Relaxed surfaces of LaCo2Al9 (I41/amd)

Miller indices refer to the conventional cell with roughly a = 10.5 Å, c = 6.9 Å. A slab's termination, or an adsorbate's site, needn't be the most stable one. Unless it was free, the lattice is the bulk crystal's, which may come from another functional.

A (101) slab (36 Al, 8 Co and 4 La atoms), relaxed in r2SCAN with the first 17 atoms held:
48
Lattice="8.1976 0 0 1.4484 8.0687 0 0 0 26.4757" pbc="T T F"
Co 3.375 2.823 11.423
Co 4.099 6.857 11.423
Co 8.198 6.857 11.423
Al 4.7 0.503 12.144
Al 7.397 1.07 12.249
Al 5.735 3.057 12.249
Al 2.003 0.975 12.476
Al 6.136 5.833 12.476
Al 3.699 4.835 12.891
Al 2.038 6.821 12.891
La 8.799 3.931 13.585
Al 3.664 2.365 13.895
Al 7.798 7.223 13.895
Co 6.025 1.611 14.305
Al 0.188 0.857 14.715
Al 5.7 4.068 14.715
La 4.7 7.36 15.026
La 3.596 6.436 8.004
Al 1.066 1.584 8.058
Al 6.57 4.804 8.058
Co 8.841 3.967 8.75
Al 2.984 3.313 8.876
Al 8.611 6.386 8.876
La 6.183 1.743 9.276
Al 3.057 0.823 9.931
Al 6.173 6.898 9.931
Al 4.723 4.648 10.339
Al 2.034 7.861 10.339
Al 1.004 2.545 10.603
Al 7.506 4.573 10.603
Al 2.029 5.126 10.687
Al 3.215 4.429 15.628
Al 1.553 6.416 15.628
Al 1.889 2.169 16.139
Al 7.292 5.51 16.139
Al 7.398 2.76 16.333
Al 6.402 0.201 16.464
Al 4.704 2.232 16.464
Co 1.094 4.343 16.906
Co 0.648 0.223 17.099
Co 5.157 4.633 17.099
Al 3.289 6.179 17.685
Al 2.849 0.741 18.198
Al 3.154 3.55 18.188
Al 8.874 6.511 18.188
Al 6.056 6.708 18.198
Al 0.689 2.307 18.545
Al 7.216 4.305 18.545

A (101) slab (36 Al, 8 Co and 4 La atoms), relaxed in r2SCAN with the first 16 atoms held:
48
Lattice="8.1976 0 0 1.4484 8.0687 0 0 0 26.859" pbc="T T F"
Al 7.597 2.926 11.833
Al 2.096 3.494 11.938
Al 8.632 5.48 11.938
Al 7.585 0.188 12.165
Al 4.9 3.398 12.165
Al 3.486 1.176 12.581
Al 6.596 7.258 12.581
La 3.498 6.354 13.274
Al 1.049 1.578 13.585
Al 6.561 4.788 13.585
Co 0.724 4.034 13.995
Al 3.085 3.281 14.405
Al 8.597 6.491 14.405
La 6.148 1.714 14.715
Al 3.05 0.811 15.409
Al 6.16 6.893 15.409
Al 3.862 3.977 7.886
Al 9.419 7.133 7.886
Co 3.441 6.307 8.465
Al 1.789 0.672 8.568
Al 5.801 5.677 8.568
La 0.83 4.123 8.974
Al 7.59 1.231 9.632
Al 5.928 3.219 9.632
Al 3.514 2.165 9.992
Al 7.575 7.111 9.992
Al 3.868 4.954 10.351
Al 2.184 6.966 10.351
Al 4.872 7.504 10.393
Co 1.487 1.186 11.148
Co 6.253 5.289 11.148
Co 5.551 1.215 11.203
Al 4.773 4.644 15.842
Al 2.04 7.911 15.842
Al 1.051 2.604 16.069
Al 7.572 4.609 16.069
Al 2.085 5.172 16.102
Co 4.071 6.833 16.777
Co 3.469 2.73 16.907
Co 8.123 6.966 16.907
Al 4.731 0.529 17.434
Al 7.475 1.039 17.909
Al 5.718 3.14 17.909
Al 2.103 0.963 17.959
Al 6.143 5.934 17.959
Al 3.658 4.811 18.29
Al 2.007 6.785 18.29
La 8.78 3.916 18.85

A (001) slab (54 Al, 12 Co and 6 La atoms), relaxed in r2SCAN with the first 30 atoms held:
72
Lattice="10.5193 0 0 0 10.5193 0 0 0 25.5002" pbc="T T F"
La 5.26 2.63 10.788
Al 0 7.889 10.788
Al 2.093 1.335 11.266
Al 8.427 1.335 11.266
Al 2.093 3.925 11.266
Al 8.427 3.925 11.266
Co 0 0 11.65
Co 0 5.26 11.65
Al 2.093 6.594 12.034
Al 8.427 6.594 12.034
Al 2.093 9.184 12.034
Al 8.427 9.184 12.034
Al 0 2.63 12.511
La 5.26 7.889 12.511
Al 3.965 0.537 12.989
Al 6.555 0.537 12.989
Al 3.965 4.723 12.989
Al 6.555 4.723 12.989
Co 2.63 2.63 13.373
Co 7.889 2.63 13.373
Al 1.295 0.537 13.757
Al 9.224 0.537 13.757
Al 1.295 4.723 13.757
Al 9.224 4.723 13.757
Al 5.26 2.63 14.234
La 0 7.889 14.234
Al 3.167 6.594 14.712
Al 7.352 6.594 14.712
Al 3.167 9.184 14.712
Al 7.352 9.184 14.712
Al 3.336 6.591 7.817
Al 7.183 6.591 7.817
Al 3.336 9.188 7.817
Al 7.183 9.188 7.817
Al 3.198 1.273 8.472
Al 7.322 1.273 8.472
Al 3.198 3.986 8.472
Al 7.322 3.986 8.472
Co 5.26 5.331 8.502
Co 5.26 10.448 8.502
La 0 2.63 9.12
Al 5.26 7.889 9.2
Al 1.316 5.801 9.503
Al 9.203 5.801 9.503
Al 1.316 9.978 9.503
Al 9.203 9.978 9.503
Co 2.658 7.889 10.031
Co 7.861 7.889 10.031
Al 3.94 5.784 10.36
Al 6.579 5.784 10.36
Al 3.94 9.995 10.36
Al 6.579 9.995 10.36
Co 5.26 5.34 15.017
Co 5.26 10.439 15.017
Al 3.2 1.333 15.528
Al 7.319 1.333 15.528
Al 3.2 3.927 15.528
Al 7.319 3.927 15.528
La 0 2.63 15.903
Al 5.26 7.889 15.862
Al 1.349 5.692 16.557
Al 9.171 5.692 16.557
Co 2.393 7.889 16.626
Co 8.126 7.889 16.626
Al 1.349 10.087 16.557
Al 9.171 10.087 16.557
Al 3.94 5.943 17.252
Al 6.579 5.943 17.252
Al 3.94 9.836 17.252
Al 6.579 9.836 17.252
Al 0 7.889 17.402
La 5.26 2.63 17.556

A (110) slab (72 Al, 16 Co and 8 La atoms), relaxed in r2SCAN:
96
Lattice="6.8917 0 0 0 14.8765 0 0 0 30.5165" pbc="T T F"
Al 2.584 9.298 8.064
La 6.03 9.298 8.072
Al 3.74 6.924 8.316
Al 1.428 11.671 8.316
Al 4.627 4.425 8.493
Al 0.541 14.17 8.493
Al 1.963 5.104 9.045
Al 6.481 6.217 9.023
Al 5.58 12.379 9.023
Al 3.206 13.492 9.045
Co 6.698 3.899 9.81
Co 1.674 7.473 9.762
Co 3.495 11.123 9.762
Co 5.363 14.697 9.81
Al 0.364 1.404 9.963
Al 4.804 2.315 9.963
Al 3.834 8.687 10.297
Al 1.334 9.909 10.297
Al 3.094 0.499 10.82
Al 2.074 3.22 10.82
Al 6.481 7.974 11.024
Al 5.58 10.622 11.024
Al 0.815 5.585 11.497
Al 4.354 13.01 11.497
La 4.233 5.587 11.641
La 0.936 13.009 11.641
Al 5.597 0.537 12.058
Al 6.464 3.182 12.058
Al 2.073 7.973 12.142
Al 3.095 10.623 12.142
Al 1.371 1.305 12.75
Al 3.798 2.415 12.75
Al 4.781 8.746 12.931
Al 0.388 9.85 12.931
Co 1.703 3.723 13.338
Co 3.466 14.873 13.338
Co 6.876 7.451 13.47
Co 5.184 11.144 13.47
Al 6.491 5.028 13.93
Al 5.569 13.568 13.93
Al 2.063 6.147 13.951
Al 3.105 12.449 13.951
Al 3.809 4.255 14.646
Al 1.36 14.341 14.646
Al 4.763 6.908 14.725
Al 0.406 11.688 14.725
Al 2.584 1.86 15.182
La 6.03 1.86 15.159
Al 6.03 9.298 15.334
La 2.584 9.298 15.358
Al 1.317 4.25 15.791
Al 3.851 14.346 15.791
Al 0.363 6.903 15.87
Al 4.806 11.693 15.87
Al 5.509 5.011 16.565
Al 3.045 6.13 16.587
Al 2.124 12.466 16.587
Al 6.551 13.585 16.565
Co 1.738 0.013 17.046
Co 3.43 3.706 17.046
Co 5.149 7.435 17.178
Co 0.02 11.161 17.178
Al 3.834 1.308 17.585
Al 1.335 2.412 17.585
Al 0.352 8.743 17.767
Al 4.817 9.853 17.767
Al 6.541 0.535 18.375
Al 5.519 3.184 18.375
Al 3.018 7.975 18.458
Al 2.151 10.621 18.458
La 0.787 5.57 18.876
La 4.381 13.025 18.876
Al 4.261 5.572 19.02
Al 0.908 13.024 19.02
Al 2.134 0.536 19.492
Al 3.035 3.183 19.492
Al 5.52 7.938 19.696
Al 6.54 10.658 19.696
Al 4.78 1.249 20.219
Al 0.389 2.47 20.219
Al 1.359 8.842 20.553
Al 3.81 9.754 20.553
Co 3.252 7.259 20.707
Co 1.917 11.337 20.707
Co 0.049 0.035 20.754
Co 5.12 3.684 20.754
Al 3.035 4.941 21.493
Al 5.409 6.054 21.471
Al 6.652 12.542 21.471
Al 2.134 13.655 21.493
Al 1.182 6.732 22.024
Al 3.987 11.864 22.024
Al 0.295 4.233 22.2
Al 4.874 14.362 22.2
La 2.584 1.86 22.444
Al 6.03 1.86 22.452

A (112) slab (72 Al, 16 Co and 8 La atoms), relaxed in r2SCAN with the first 38 atoms held:
96
Lattice="8.1976 0 0 0 14.8765 0 0 0 28.6208" pbc="T T F"
Al 6.596 6.143 12.191
Al 2.498 8.734 12.191
Al 0.434 4.255 12.287
Al 4.533 10.621 12.287
Al 2.096 2.424 13.057
Al 6.195 12.453 13.057
Co 1.448 0 13.18
Co 5.547 0 13.18
Al 7.597 1.86 13.18
La 3.498 5.579 13.18
La 7.597 9.298 13.18
Al 3.498 13.017 13.18
Al 4.9 2.424 13.303
Al 0.801 12.453 13.303
Al 6.561 4.255 14.073
Al 2.462 10.621 14.073
Al 0.399 6.143 14.17
Al 4.498 8.734 14.17
Al 3.486 0.536 14.547
Al 7.585 14.341 14.547
Co 0.724 3.719 14.744
Co 4.823 11.157 14.744
Al 6.16 6.902 14.94
Al 2.061 7.974 14.94
Al 1.049 1.295 15.317
Al 5.148 13.581 15.317
Al 3.085 3.183 15.414
Al 7.184 11.693 15.414
Al 4.747 5.015 16.184
Al 0.648 9.862 16.184
La 6.148 1.86 16.307
Al 2.049 5.579 16.307
Co 0 7.438 16.307
Co 4.099 7.438 16.307
Al 6.148 9.298 16.307
La 2.049 13.017 16.307
Al 7.55 5.015 16.43
Al 3.451 9.862 16.43
Al 1.222 4.295 7.901
Al 5.321 10.582 7.901
Al 3.252 5.972 8.013
Al 7.351 8.905 8.013
Al 0.826 6.95 8.671
Al 4.925 7.926 8.671
Co 3.419 3.675 8.766
Co 7.518 11.202 8.766
Al 3.948 1.286 9.032
Al 8.047 13.591 9.032
Al 5.799 3.213 9.066
Al 1.7 11.663 9.066
Al 7.575 5.025 9.86
Al 3.477 9.851 9.86
La 0.837 1.822 10.011
La 4.936 13.054 10.011
Al 4.884 5.542 10.114
Al 0.785 9.334 10.114
Co 2.909 7.394 10.164
Co 7.008 7.483 10.164
Al 2.165 5.005 10.269
Al 6.263 9.871 10.269
Al 5.93 1.33 11.01
Al 3.871 3.154 11.008
Al 7.97 11.723 11.008
Al 1.831 13.546 11.01
Al 0.82 6.919 11.428
Al 4.919 7.958 11.428
Co 6.255 3.766 11.64
Co 2.156 11.111 11.64
Al 3.504 0.518 11.791
Al 7.603 14.359 11.791
Al 2.998 1.236 17.241
Al 1.042 3.21 17.219
Al 5.14 11.666 17.219
Al 7.097 13.64 17.241
Al 6.141 6.93 17.727
Al 2.042 7.947 17.727
Co 3.456 3.6 17.902
Co 7.555 11.277 17.902
Al 0.531 0.608 17.971
Al 4.63 14.269 17.971
Al 3.665 6.049 18.503
Al 7.764 8.828 18.503
Al 5.723 4.352 18.643
Al 1.624 10.525 18.643
Al 4.709 1.827 19.179
Al 0.61 13.05 19.179
Co 6.598 0.176 19.301
La 0.503 5.558 19.295
La 4.601 9.318 19.295
Co 2.499 14.7 19.301
Al 7.468 2.482 19.488
Al 3.369 12.395 19.488
Al 2.089 2.343 19.568
Al 6.188 12.534 19.568
Al 0.498 0.38 20.586
Al 4.597 14.496 20.586

A (210) slab (90 Al, 20 Co and 10 La atoms), relaxed in r2SCAN:
120
Lattice="6.8917 0 0 0 23.5218 0 0 0 27.4009" pbc="T T F"
Al 0.47 7.252 8.068
Al 2.937 19.058 8.103
Co 3.556 0.304 8.2
Al 4.73 10.664 8.6
Al 5.572 22.565 8.554
Al 1.348 4.829 8.71
Al 2.1 16.609 8.697
Al 3.136 6.805 8.831
Al 0.284 18.554 8.776
Al 3.127 21.535 8.864
Al 2.649 2.416 9.034
Al 0.421 9.638 9.045
Al 2.13 11.706 9.047
Al 1.36 0.004 9.089
La 5.974 2.358 9.066
Al 5.508 5.738 9.13
La 4.283 14.106 9.074
Al 0.903 14.218 9.055
Al 4.804 17.488 9.09
Co 5.024 19.955 9.133
Co 5.316 8.204 9.151
Al 0.337 20.897 9.911
Al 3.098 9.107 10.037
Co 3.435 4.721 10.206
Al 6.514 12.034 10.167
Co 0.002 16.493 10.183
Al 3.851 0.28 10.426
Al 1.318 3.654 11.078
Al 5.583 9.547 11.12
Al 2.12 15.448 11.078
Al 4.761 21.297 11.085
Al 3.805 11.519 11.188
Al 6.536 23.287 11.203
Al 4.348 7.07 11.32
Co 1.725 12.937 11.326
Al 6.003 18.829 11.266
Co 1.707 1.175 11.432
La 0.903 7.122 11.449
Al 6.525 14.332 11.414
La 2.533 18.87 11.416
Al 3.795 2.618 11.494
Al 5.558 4.626 11.541
Al 4.777 16.382 11.505
Al 2.045 22.206 11.53
Al 1.365 10.486 11.565
Al 6.477 2.096 12.412
Al 3.845 13.842 12.363
Co 6.85 21.153 12.504
Al 3.059 4.988 12.64
Co 3.486 9.433 12.579
Al 0.363 16.728 12.607
Al 4.777 20.093 13.429
Al 2.066 2.474 13.517
Al 5.555 8.369 13.473
Al 1.359 14.195 13.465
Al 0.34 4.486 13.617
Al 3.094 16.218 13.583
Al 0.856 0 13.7
La 4.265 0 13.7
Co 5.162 5.897 13.708
Al 2.602 11.761 13.7
La 6.034 11.761 13.7
Co 5.162 17.624 13.693
Al 3.094 7.304 13.817
Al 0.34 19.036 13.784
Al 1.359 9.327 13.936
Al 5.555 15.153 13.928
Al 2.066 21.048 13.884
Al 4.777 3.428 13.971
Al 0.363 6.794 14.794
Co 3.486 14.089 14.822
Al 3.059 18.534 14.761
Co 6.85 2.369 14.897
Al 3.845 9.68 15.038
Al 6.477 21.426 14.989
Al 1.365 13.036 15.835
Al 2.045 1.316 15.871
Al 4.777 7.14 15.896
Al 5.558 18.895 15.859
Al 3.795 20.904 15.907
La 2.533 4.652 15.985
Al 6.525 9.19 15.987
La 0.903 16.4 15.952
Co 1.707 22.347 15.969
Al 6.003 4.693 16.135
Co 1.725 10.584 16.075
Al 4.348 16.452 16.081
Al 6.536 0.235 16.198
Al 3.805 12.003 16.212
Al 4.761 2.225 16.315
Al 2.12 8.074 16.323
Al 5.583 13.975 16.281
Al 1.318 19.868 16.323
Al 3.851 23.242 16.975
Co 0.002 7.029 17.218
Al 6.514 11.488 17.234
Co 3.435 18.801 17.194
Al 3.098 14.415 17.364
Al 0.337 2.625 17.489
Co 5.024 3.567 18.267
Al 4.804 6.034 18.311
Al 0.903 9.304 18.346
La 4.283 9.416 18.327
Co 5.316 15.318 18.25
Al 5.508 17.784 18.271
La 5.974 21.164 18.335
Al 1.36 23.517 18.312
Al 2.13 11.816 18.354
Al 0.421 13.884 18.356
Al 2.649 21.106 18.367
Al 3.127 1.986 18.536
Al 0.284 4.968 18.625
Al 3.136 16.717 18.57
Al 2.1 6.913 18.704
Al 1.348 18.692 18.691
Al 5.572 0.957 18.847
Al 4.73 12.858 18.801
Co 3.556 23.218 19.201
Al 2.937 4.464 19.298
Al 0.47 16.27 19.333

A (111) slab (90 Al, 20 Co and 10 La atoms), relaxed in r2SCAN with the first 54 atoms held:
120
Lattice="12.5758 0 0 -3.7767 11.9953 0 0 0 29.7455" pbc="T T F"
Al 0.348 1.351 12.331
Al 10.414 2.25 12.312
Al 7.704 5.88 12.345
La -0.472 11.877 12.345
Al 3.428 7.375 12.378
Al 1.817 9.499 12.359
Al 6.215 1.66 12.894
Al 8.105 8.557 12.875
Co 1.888 3.227 12.977
Co 8.176 3.227 12.977
Al 10.137 4.795 13.059
Al 4.471 9.893 13.079
Al 8.648 0.575 13.609
Al 5.938 4.204 13.642
Al 3.428 5.103 13.623
La 0.472 6.572 13.609
Al -1.817 8.951 13.595
Al -3.428 11.075 13.576
Al 2.439 11.384 14.139
Co 11.32 0.921 14.241
Al -0.35 3.262 14.158
Co 9.432 6.919 14.241
Al 3.849 2.453 14.342
Al 6.637 10.575 14.323
Al 0.35 9.633 14.84
Al 1.416 1.267 14.873
Al 9.716 2.762 14.906
Al 8.105 4.886 14.887
La 5.816 7.265 14.873
Al 2.86 8.734 14.859
Al 1.817 3.944 15.403
Al 8.726 9.043 15.422
Co -1.888 10.61 15.505
Co 4.4 10.61 15.505
Al 3.849 0.182 15.587
Al 10.759 5.281 15.606
La 6.76 1.96 16.137
Al 4.471 4.339 16.123
Al 2.86 6.463 16.103
Al -1.416 7.958 16.137
Al 9.716 0.491 16.151
Al 8.45 11.587 16.17
Al 8.726 6.771 16.667
Al 2.162 10.645 16.686
Co 3.144 2.306 16.768
Co 1.256 8.304 16.768
Al 0.35 5.963 16.851
Al 6.361 9.836 16.87
Al 1.817 0.274 17.414
La -0.472 2.653 17.4
Al 9.147 4.122 17.386
Al 6.637 5.021 17.367
Al 3.927 8.65 17.4
Al -0.348 10.145 17.434
Al -0.737 5.902 7.924
Al 1.812 6.199 8.597
Al 0.257 8.435 8.631
La 4.312 3.857 8.74
Al 3.456 0.539 8.914
Al 6.287 8.659 9.148
Al -2.327 7.855 9.16
Co 0.506 4.297 9.406
Co -1.056 10.295 9.532
Al 11.881 2.123 9.707
Al 6.615 6.054 9.75
Al 4.069 6.911 9.749
Al 1.006 0.056 9.772
La 9.667 4.546 9.861
Al 1.329 10.506 9.988
Al 5.67 1.222 10.27
Al 1.916 2.542 10.398
Al 3.865 9.508 10.403
Al -0.128 6.343 10.451
Co 8.156 7.811 10.573
Co 1.861 7.866 10.583
Al 6.627 3.731 11.004
Al -2.912 9.72 10.97
Al 8.194 1.522 11.051
Al 2.317 5.187 11.093
La 6.758 11.181 11.075
Al -0.397 8.8 11.229
Al -0.086 3.967 11.632
Al 5.901 7.842 11.643
Co 3.078 11.508 11.668
Al 4.082 3.16 11.795
Co 4.967 5.494 11.765
Al 10.121 7.072 11.805
Co 4.413 5.996 17.948
Al 4.336 11.315 17.939
Al 2.457 4.411 18.008
Al 4.449 0.636 18.102
Co 10.687 5.912 18.067
Al 6.361 7.556 18.095
Al 9.128 1.821 18.547
Al 7.021 11.777 18.557
Al 4.872 3.293 18.662
Al -0.349 7.782 18.708
La 9.281 9.354 18.664
Al 2.219 6.968 18.787
Co 7.535 3.705 19.189
Co 5.706 9.735 19.209
Al 6.707 1.316 19.293
Al 8.543 6.061 19.332
Al 2.495 2.107 19.4
Al 0.098 5.282 19.471
Al 10.206 3.935 19.777
Al 4.434 7.723 19.931
La 2.059 10.1 19.894
Al 0.374 0.431 20.007
Al 5.937 5.496 19.988
Al -0.878 11.459 20.004
Co 4.584 1.235 20.337
Co 10.711 1.452 20.327
Al 6.987 8.046 20.634
Al 4.955 11.745 20.569
Al -0.014 2.929 20.684
Al 7.307 10.728 20.899
Al 8.54 2.347 21.139
Al 5.953 3.086 21.142
Al 6.459 0.611 21.845
